Relaxed surfaces of NdNi6Ge4 (P-6m2)

Miller indices refer to the conventional cell with roughly a = 6.7 Å, c = 3.7 Å. A slab's termination, or an adsorbate's site, needn't be the most stable one. Unless it was free, the lattice is the bulk crystal's, which may come from another functional.

A (20-21) slab (20 Ge, 5 Nd and 30 Ni atoms), relaxed in LDA with the first 17 atoms held:
55
Lattice="6.6692 0 0 3.3346 9.4744 0 0 0 26.0752" pbc="T T F"
Ge 4.725 8.126 11.067
Ge 8.614 8.126 11.067
Ge 6.669 3.096 11.448
Ni 3.335 2.404 12.348
Ge 3.335 4.78 12.338
Ni 3.335 9.194 12.759
Ni 4.596 6.712 12.906
Ni 8.743 6.712 12.906
Nd 6.669 8.93 13.101
Ni 5.376 4.061 13.273
Ni 7.962 4.061 13.273
Ge 1.39 1.629 13.356
Ge 5.279 1.629 13.356
Ge 6.669 6.073 13.737
Ni 3.335 5.38 14.637
Ge 3.335 7.757 14.628
Ni 6.669 2.696 15.048
Ge 6.669 8.443 7.794
Ni 6.669 6.188 8.07
Nd 6.669 2.965 8.426
Ni 3.335 3.236 8.408
Ni 2.1 0.823 8.474
Ni 4.569 0.823 8.474
Ge 2.039 5.222 8.617
Ge 4.63 5.222 8.617
Ni 4.687 7.632 8.808
Ni 8.652 7.632 8.808
Ge 6.669 0.071 8.899
Ge 3.335 1.818 10.139
Ni 6.669 8.909 10.15
Ni 3.335 6.218 10.488
Ni 2.057 3.804 10.587
Ni 4.612 3.804 10.587
Nd 6.669 5.926 10.764
Ni 1.26 1.076 10.958
Ni 5.409 1.076 10.958
Ni 1.249 0.203 15.171
Ni 5.421 0.203 15.171
Nd 3.335 2.429 15.389
Ni 5.346 7.03 15.512
Ni 7.992 7.03 15.512
Ge 5.266 4.607 15.685
Ge 8.073 4.607 15.685
Ge 6.669 8.968 15.962
Ge 6.669 1.26 16.977
Ni 3.335 8.363 16.965
Ni 6.669 5.724 17.215
Ni 1.326 3.083 17.416
Ni 5.343 3.083 17.416
Ni 2.068 0.497 17.626
Ni 4.601 0.497 17.626
Nd 3.335 5.368 17.812
Ge 5.322 7.601 17.91
Ge 8.016 7.601 17.91
Ge 3.335 2.34 18.341

A (10-11) slab (16 Ge, 4 Nd and 24 Ni atoms), relaxed in LDA with the first 16 atoms held:
44
Lattice="6.6692 0 0 3.3346 6.8891 0 0 0 27.9985" pbc="T T F"
Ge 4.725 6.059 12.106
Ge 8.614 6.059 12.106
Ge 3.335 2.48 12.193
Ni 1.293 1.492 12.836
Ni 5.376 1.492 12.836
Ni 2.073 4.114 13.371
Ni 4.596 4.114 13.371
Ge 6.669 3.235 13.942
Ni 3.335 6.503 14.057
Nd 6.669 6.141 14.292
Ni 3.335 2.282 14.561
Ge 1.39 1.216 15.254
Ge 5.279 1.216 15.254
Ge 3.335 4.527 15.342
Ni 5.376 3.538 15.984
Ni 7.962 3.538 15.984
Nd 6.669 1.938 8.078
Ni 3.335 2.554 8.121
Ni 6.669 5.184 8.605
Ge 4.668 4.196 8.839
Ge 8.67 4.196 8.839
Ge 3.335 0.488 8.941
Ni 4.666 6.396 9.777
Ni 8.673 6.396 9.777
Ni 2.043 2.119 10.204
Ni 4.626 2.119 10.204
Ge 6.669 1.18 10.828
Ni 3.335 4.46 10.918
Nd 6.669 4.084 11.106
Ni 3.335 0.264 11.388
Ni 4.595 6.157 16.474
Ni 8.743 6.157 16.474
Ge 6.669 5.213 17.014
Ni 6.669 1.701 17.239
Nd 3.335 1.34 17.444
Ni 3.335 4.305 17.681
Ge 3.335 6.469 18.499
Ge 5.248 3.274 18.583
Ge 8.09 3.274 18.583
Ni 5.406 5.561 18.904
Ni 7.933 5.561 18.904
Ni 1.383 1.119 19.364
Ni 5.287 1.119 19.364
Ge 3.335 0.194 20.132

A (10-10) slab (8 Ge, 2 Nd and 12 Ni atoms), relaxed in LDA with the first 9 atoms held:
22
Lattice="3.7552 0 0 0 6.6692 0 0 0 25.7998" pbc="T T F"
Ge 0 0 10.808
Ge 1.878 3.335 11.128
Ni 0 2.042 11.987
Ni 0 4.628 11.987
Ni 1.878 0 12.264
Ge 1.878 1.945 13.536
Ge 1.878 4.725 13.536
Ni 0 3.335 14.226
Nd 0 0 14.658
Ge 1.878 1.234 7.72
Ge 1.878 5.436 7.72
Ni 0 0 8.567
Nd 0 3.335 8.74
Ni 1.878 1.262 10.073
Ni 1.878 5.407 10.073
Ni 1.878 2.03 15.843
Ni 1.878 4.639 15.843
Ge 0 3.335 16.529
Ge 1.878 0 17.264
Ni 0 1.272 17.413
Ni 0 5.397 17.413
Ni 1.878 3.335 17.866

A (0001) slab (12 Ge, 3 Nd and 18 Ni atoms), relaxed in LDA with the first 11 atoms held:
33
Lattice="6.6692 0 0 -3.3346 5.7757 0 0 0 24.908" pbc="T T F"
Nd 0 0 11.515
Ni 3.335 0.432 11.515
Ni 2.042 2.672 11.515
Ni 4.628 2.672 11.515
Ge 0 3.85 11.515
Ge 1.945 1.123 13.393
Ge 4.725 1.123 13.393
Ni 0 2.394 13.393
Ge 3.335 3.53 13.393
Ni -1.261 4.579 13.393
Ni 1.261 4.579 13.393
Ge 0 3.85 7.632
Nd 0 0 7.659
Ni 3.335 0.454 7.984
Ni 2.06 2.661 7.984
Ni 4.609 2.661 7.984
Ni 0 2.394 9.597
Ni -1.261 4.579 9.597
Ni 1.261 4.579 9.597
Ge 1.911 1.103 9.678
Ge 4.758 1.103 9.678
Ge 3.335 3.569 9.678
Ge 0 3.85 15.206
Ni 3.335 0.45 15.267
Ni 2.057 2.663 15.267
Ni 4.612 2.663 15.267
Nd 0 0 15.378
Ni 0 2.355 16.927
Ni -1.295 4.598 16.927
Ni 1.295 4.598 16.927
Ge 1.994 1.151 17.25
Ge 4.675 1.151 17.25
Ge 3.335 3.473 17.25

A (30-31) slab (24 Ge, 6 Nd and 36 Ni atoms), relaxed in LDA with the first 26 atoms held:
66
Lattice="6.6692 0 0 3.3346 12.6598 0 0 0 25.6121" pbc="T T F"
Ni 5.376 8.609 10.907
Ni 7.962 8.609 10.907
Ge 6.669 10.671 10.999
Ni 6.669 4.245 11.186
Ge 5.279 6.231 11.429
Ge 8.059 6.231 11.429
Nd 3.335 4.048 11.571
Ge 3.335 12.488 11.571
Ni 1.261 1.831 11.78
Ni 5.408 1.831 11.78
Ni 3.335 10.153 12.01
Ni 5.376 11.95 12.62
Ni 7.962 11.95 12.62
Ge 3.335 1.353 12.713
Ni 6.669 7.587 12.9
Ge 5.279 9.573 13.142
Ge 8.059 9.573 13.142
Ge 6.669 3.17 13.284
Nd 3.335 7.39 13.284
Ni 5.408 5.173 13.493
Ni 7.93 5.173 13.493
Ni 6.669 0.835 13.724
Ni 2.042 2.632 14.333
Ni 4.628 2.632 14.333
Ge 3.335 4.695 14.426
Ni 6.669 10.929 14.613
Ni 3.335 10.11 8.004
Ge 4.566 12.149 7.977
Ge 8.772 12.149 7.977
Ge 3.334 5.921 8.141
Nd 6.669 9.989 8.057
Ni 2.098 7.859 8.491
Ni 4.57 7.859 8.49
Ni 3.334 3.771 8.868
Ge 6.669 7.232 9.051
Ni 5.32 5.326 9.299
Ni 8.018 5.327 9.298
Ni 6.669 0.913 9.531
Ge 1.303 2.94 9.605
Ge 5.366 2.941 9.606
Nd 3.335 0.733 9.745
Ge 3.335 9.119 9.974
Ni 4.606 11.152 10.088
Ni 8.732 11.151 10.088
Ni 3.335 6.789 10.377
Ge 1.923 0.27 14.871
Ge 4.746 0.27 14.871
Ge 6.669 6.503 14.976
Nd 3.335 10.68 15.027
Ni 5.368 8.467 15.188
Ni 7.97 8.467 15.188
Ni 6.669 4.181 15.49
Ni 2.021 5.917 15.93
Ni 4.649 5.917 15.931
Ni 3.334 1.594 16.23
Ge 3.335 7.777 16.386
Ge 2.006 3.62 16.576
Ge 4.663 3.62 16.575
Ge 6.669 9.919 16.742
Nd 6.669 1.431 16.823
Ni 5.396 11.86 16.895
Ni 7.942 11.86 16.894
Ni 6.668 7.602 17.003
Ni 4.563 9.451 17.337
Ni 8.775 9.45 17.337
Ge 3.334 11.301 17.929
